Relaxed surfaces of MnMgO2 (R-3m)

Miller indices refer to the conventional cell with roughly a = 3.1 Å, c = 15.0 Å. A slab's termination, or an adsorbate's site, needn't be the most stable one. Unless it was free, the lattice is the bulk crystal's, which may come from another functional.

A (10-14) slab with OH added as an adsorbate (1 H, 8 Mg, 8 Mn and 17 O atoms, net moment 1 μB), relaxed in r2SCAN+U with the first 8 atoms held:
34
Lattice="6.0894 0 0 0 6.1532 0 0 0 20.9063" pbc="T T F"
Mn 1.533 1.496 5.939
Mn 4.579 1.498 5.939
O 0.008 3.11 5.925
O 3.052 3.108 5.927
Mg 1.517 4.594 6.022
Mg 4.562 4.597 6.023
O 3.043 6.07 5.982
O 6.088 6.071 5.983
Mn 3.016 3.03 8.113
Mn 6.057 3.029 8.132
O 1.528 4.635 8.085
O 4.546 4.634 8.087
Mg 3.045 6.121 8.116
Mg 6.086 6.111 8.113
O 1.525 1.44 8.153
O 4.548 1.441 8.153
O 3.05 0.014 10.213
O 0.002 6.111 10.183
Mg 1.531 1.443 10.286
Mg 4.556 1.447 10.291
O 0 2.944 10.312
Mn 1.58 4.586 10.28
Mn 4.547 4.595 10.31
O 3.05 2.946 10.525
O 1.277 1.288 12.321
O 4.818 1.279 12.342
Mg 0.006 2.94 12.358
Mn -0.001 6.018 12.4
O 1.384 4.584 12.503
O 4.698 4.573 12.535
Mg 3.029 3.393 12.613
Mn 3.036 0.411 12.879
O 2.964 2.16 14.152
H 3.66 2.252 14.807

A (10-14) slab with O added as an adsorbate (8 Mg, 8 Mn and 17 O atoms), relaxed in r2SCAN+U with the first 8 atoms held:
33
Lattice="6.0894 0 0 0 6.1532 0 0 0 20.9063" pbc="T T F"
Mn 1.533 1.496 5.939
Mn 4.579 1.498 5.939
O 0.008 3.11 5.925
O 3.052 3.108 5.927
Mg 1.517 4.594 6.022
Mg 4.562 4.597 6.023
O 3.043 6.07 5.982
O 6.088 6.071 5.983
O 1.526 1.433 8.149
O 4.543 1.433 8.149
Mn 3.016 3.033 8.122
Mn 6.057 3.037 8.126
O 1.535 4.64 8.089
O 4.542 4.639 8.09
Mg 3.043 6.124 8.12
Mg 6.087 6.105 8.109
O 0.006 6.104 10.152
O 3.049 0.055 10.316
Mg 1.503 1.455 10.258
Mg 4.582 1.459 10.257
O 0 2.927 10.298
Mn 1.58 4.573 10.295
Mn 4.553 4.583 10.319
O 3.046 2.961 10.483
O 1.233 1.247 12.3
O 4.856 1.251 12.301
Mg 0 2.923 12.388
Mn 6.084 5.958 12.402
O 1.311 4.557 12.473
O 4.764 4.564 12.487
Mn 3.044 0.953 12.692
Mg 3.039 3.748 12.78
O 3.048 2.211 13.888

A (10-14) slab with O added as an adsorbate (8 Mg, 8 Mn and 17 O atoms), relaxed in r2SCAN+U with the first 8 atoms held:
33
Lattice="6.0894 0 0 0 6.1532 0 0 0 20.9063" pbc="T T F"
Mn 1.533 1.496 5.939
Mn 4.579 1.498 5.939
O 0.008 3.11 5.925
O 3.052 3.108 5.927
Mg 1.517 4.594 6.022
Mg 4.562 4.597 6.023
O 3.043 6.07 5.982
O 6.088 6.071 5.983
O 1.52 1.423 8.144
O 4.556 1.422 8.143
Mn 3.017 3.034 8.126
Mn 6.06 3.048 8.121
O 1.533 4.649 8.095
O 4.541 4.647 8.097
Mg 3.043 6.122 8.111
Mg 6.087 6.097 8.109
Mg 1.492 1.465 10.23
Mg 4.594 1.47 10.228
O 0.004 6.101 10.172
O 0.003 2.949 10.3
Mn 1.602 4.565 10.319
Mn 4.53 4.576 10.341
O 3.048 0.079 10.373
O 3.051 2.943 10.367
O 1.223 1.28 12.299
O 4.865 1.285 12.295
Mg 0.003 2.946 12.376
Mn 6.086 5.983 12.397
O 1.317 4.58 12.506
O 4.773 4.58 12.525
Mn 3.044 1.093 12.599
Mg 3.043 3.933 13.076
O 3.044 2.249 13.913

A (10-14) slab with O2H added as an adsorbate (1 H, 8 Mg, 8 Mn and 18 O atoms, net moment 1 μB), relaxed in r2SCAN+U with the first 8 atoms held:
35
Lattice="6.0894 0 0 0 6.1532 0 0 0 20.9063" pbc="T T F"
Mn 1.533 1.496 5.939
Mn 4.579 1.498 5.939
O 0.008 3.11 5.925
O 3.052 3.108 5.927
Mg 1.517 4.594 6.022
Mg 4.562 4.597 6.023
O 3.043 6.07 5.982
O 6.088 6.071 5.983
Mn 3.011 3.031 8.114
Mn 6.06 3.029 8.133
O 1.529 4.633 8.081
O 4.548 4.635 8.089
Mg 0.004 6.11 8.11
Mg 3.038 6.12 8.126
O 1.521 1.443 8.152
O 4.547 1.437 8.151
O 3.038 0.013 10.234
O 0.033 6.113 10.172
Mg 1.518 1.457 10.319
Mg 4.569 1.453 10.252
O 6.084 2.949 10.333
Mn 1.552 4.567 10.284
Mn 4.565 4.588 10.305
O 3.036 2.945 10.5
O 4.84 1.239 12.22
O 1.332 1.304 12.419
Mn 0.007 6.018 12.4
Mg 6.001 2.91 12.513
O 1.327 4.536 12.53
O 4.608 4.648 12.492
Mg 2.973 3.361 12.551
Mn 3.112 0.296 12.734
O 3.33 2.197 14.129
O 4.755 2.446 14.474
H 4.643 2.993 15.26

A (10-14) slab with O2H added as an adsorbate (1 H, 8 Mg, 8 Mn and 18 O atoms, net moment 1 μB), relaxed in r2SCAN+U with the first 8 atoms held:
35
Lattice="6.0894 0 0 0 6.1532 0 0 0 20.9063" pbc="T T F"
Mn 1.533 1.496 5.939
Mn 4.579 1.498 5.939
O 0.008 3.11 5.925
O 3.052 3.108 5.927
Mg 1.517 4.594 6.022
Mg 4.562 4.597 6.023
O 3.043 6.07 5.982
O 6.088 6.071 5.983
Mn 3.013 3.028 8.123
Mn 6.057 3.029 8.111
O 1.525 4.654 8.091
O 4.55 4.653 8.094
Mg -0.001 6.111 8.128
Mg 3.04 6.113 8.096
O 1.524 1.413 8.155
O 4.545 1.409 8.155
O 0.01 0.001 10.226
Mg 1.504 1.49 10.291
Mg 4.563 1.473 10.261
O 0.001 2.949 10.279
O 3.046 2.953 10.302
Mn 1.555 4.555 10.299
Mn 4.593 4.554 10.317
O 3.045 0.019 10.401
O 4.515 1.43 12.3
O 1.441 1.585 12.347
Mg 6.067 2.965 12.346
Mn 3.038 0.047 12.466
Mg 3.063 3.002 12.487
O 4.656 4.407 12.456
O 1.661 4.62 12.46
Mn 6.084 6.069 12.473
O 3.077 0.284 14.331
O 3.101 1.704 14.619
H 2.245 1.795 15.061

A (10-14) slab with O2H added as an adsorbate (1 H, 8 Mg, 8 Mn and 18 O atoms, net moment 1 μB), relaxed in r2SCAN+U with the first 8 atoms held:
35
Lattice="6.0894 0 0 0 6.1532 0 0 0 20.9063" pbc="T T F"
Mn 1.533 1.496 5.939
Mn 4.579 1.498 5.939
O 0.008 3.11 5.925
O 3.052 3.108 5.927
Mg 1.517 4.594 6.022
Mg 4.562 4.597 6.023
O 3.043 6.07 5.982
O 6.088 6.071 5.983
Mn 3.004 3.02 8.123
Mn 6.061 3.02 8.114
O 1.523 4.656 8.095
O 4.553 4.656 8.09
Mg 0 6.12 8.126
Mg 3.041 6.117 8.099
O 1.521 1.409 8.153
O 4.546 1.413 8.158
O 0.006 0.016 10.236
Mg 1.518 1.458 10.298
Mg 4.581 1.484 10.302
O 0.01 2.935 10.287
O 3.031 2.94 10.285
Mn 1.525 4.57 10.308
Mn 4.608 4.561 10.256
O 3.053 0.019 10.405
O 1.595 1.444 12.395
O 4.606 1.613 12.377
Mg 3.025 3.016 12.373
Mg 6.085 3.004 12.352
O 1.434 4.441 12.448
O 4.449 4.562 12.358
Mn 3.077 6.114 12.474
Mn 6.056 6.091 12.576
O 3.226 6.056 14.342
O 4.617 6.152 14.71
H 4.668 0.932 14.962

A (10-14) slab with O2H added as an adsorbate (1 H, 8 Mg, 8 Mn and 18 O atoms, net moment 1 μB), relaxed in r2SCAN+U with the first 8 atoms held:
35
Lattice="6.0894 0 0 0 6.1532 0 0 0 20.9063" pbc="T T F"
Mn 1.533 1.496 5.939
Mn 4.579 1.498 5.939
O 0.008 3.11 5.925
O 3.052 3.108 5.927
Mg 1.517 4.594 6.022
Mg 4.562 4.597 6.023
O 3.043 6.07 5.982
O 6.088 6.071 5.983
Mn 3.012 3.03 8.122
Mn 6.061 3.032 8.11
O 1.524 4.653 8.093
O 4.549 4.655 8.095
Mg 3.041 6.114 8.099
Mg 6.087 6.112 8.127
O 1.523 1.411 8.151
O 4.547 1.415 8.157
O 0.003 0.001 10.226
Mg 1.523 1.47 10.261
Mg 4.577 1.493 10.281
O 0.012 2.955 10.276
O 3.044 2.953 10.304
Mn 1.551 4.553 10.324
Mn 4.586 4.557 10.295
O 3.046 0.02 10.387
O 1.578 1.42 12.32
O 4.658 1.604 12.313
Mg 0.033 2.956 12.336
O 4.383 4.646 12.445
Mn 3.027 0.046 12.468
Mg 3.057 2.999 12.502
O 1.41 4.411 12.475
Mn 6.04 6.074 12.47
O 3.166 0.364 14.328
O 3.093 1.792 14.577
H 2.246 1.842 15.041

A (10-14) slab (8 Mg, 8 Mn and 16 O atoms), relaxed in r2SCAN+U with the first 8 atoms held:
32
Lattice="6.0894 0 0 0 6.1532 0 0 0 20.9063" pbc="T T F"
Mn 1.533 1.496 5.939
Mn 4.579 1.498 5.939
O 0.008 3.11 5.925
O 3.052 3.108 5.927
Mg 1.517 4.594 6.022
Mg 4.562 4.597 6.023
O 3.043 6.07 5.982
O 6.088 6.071 5.983
Mn 3.013 3.024 8.114
Mn 6.057 3.024 8.113
O 1.513 4.648 8.093
O 4.558 4.648 8.094
Mg 3.043 6.118 8.115
Mg 6.087 6.118 8.116
O 1.514 1.423 8.151
O 4.559 1.423 8.151
O 0.003 0.011 10.254
O 3.048 0.011 10.254
Mg 1.519 1.469 10.287
Mg 4.564 1.469 10.286
O 0.004 2.939 10.312
O 3.049 2.939 10.311
Mn 1.549 4.563 10.288
Mn 4.593 4.563 10.289
O 1.519 1.516 12.422
O 4.563 1.517 12.422
Mg 3.043 2.991 12.381
Mg 6.089 2.991 12.381
O 1.512 4.478 12.478
O 4.556 4.478 12.479
Mn 3.028 6.088 12.464
Mn 6.072 6.089 12.465
